Relaxed crystal structures

Cs3NbCl8 (P63mc), relaxed in r2SCAN+rVV10:
{"group": "P6_3mc", "cell": {"a": 9.992, "c": 8.982}, "sites": [["Cs", "6c", 0.1532, 0.8468, 0], ["Nb", "2b", "1/3", "2/3", 0.451], ["Cl", "2a", 0, 0, 0.2533], ["Cl", "2b", "1/3", "2/3", 0.94], ["Cl", "6c", 0.2221, 0.7779, 0.6058], ["Cl", "6c", 0.446, 0.554, 0.3019]]}

Cs2PSe5 (P-1), relaxed in r2SCAN+rVV10:
{"group": "P-1", "cell": {"a": 7.371, "b": 7.434, "c": 10.161, "alpha": 85.92, "beta": 88.45, "gamma": 86.04}, "sites": [["Cs", "2i", 0.1954, 0.3562, 0.361], ["Cs", "2i", 0.2176, 0.7789, 0.9676], ["P", "2i", 0.2514, 0.2886, 0.7799], ["Se", "2i", 0.0198, 0.1648, 0.7061], ["Se", "2i", 0.2708, 0.276, 0.9956], ["Se", "2i", 0.3069, 0.5421, 0.6732], ["Se", "2i", 0.4006, 0.8936, 0.4586], ["Se", "2i", 0.4897, 0.908, 0.2383]]}

TiSn2O6 (P42/mnm), relaxed in r2SCAN+rVV10:
{"group": "P4_2/mnm", "cell": {"a": 4.691, "c": 9.374}, "sites": [["Ti", "2a", 0, 0, 0], ["Sn", "4e", 0, 0, 0.3338], ["O", "4f", 0.2969, 0.2969, 0], ["O", "8j", 0.3087, 0.3087, 0.3396]]}

SnO2 (P42/mnm), relaxed in r2SCAN+rVV10:
{"group": "P4_2/mnm", "cell": {"a": 4.745, "c": 3.198}, "sites": [["Sn", "2a", 0, 0, 0], ["O", "4f", 0.3058, 0.3058, 0]]}

Sn2GeO6 (P42/mnm), relaxed in r2SCAN+rVV10:
{"group": "P4_2/mnm", "cell": {"a": 4.632, "c": 9.256}, "sites": [["Ge", "2a", 0, 0, 0], ["Sn", "4e", 0, 0, 0.3337], ["O", "4f", 0.2917, 0.2917, 0], ["O", "8j", 0.312, 0.312, 0.3436]]}

Al2Se2S (Imm2), relaxed in r2SCAN+rVV10:
{"group": "Imm2", "cell": {"a": 3.814, "b": 11.353, "c": 5.498}, "sites": [["Al", "4d", 0, 0.1558, 0], ["Se", "4d", 0, 0.3386, 0.2267], ["S", "2a", 0, 0, 0.2333]]}

Al2Se2S (Cc), relaxed in r2SCAN+rVV10:
{"group": "Cc", "cell": {"a": 11.534, "b": 6.6, "c": 7.325, "beta": 121.27}, "sites": [["Al", "4a", 0.333, 0.0643, 0], ["Al", "4a", 0.6774, 0.1038, 0.0085], ["S", "4a", 0.1384, 0.0871, 0.3839], ["Se", "4a", 0.474, 0.0961, 0.3872], ["Se", "4a", 0.8115, 0.082, 0.3949]]}
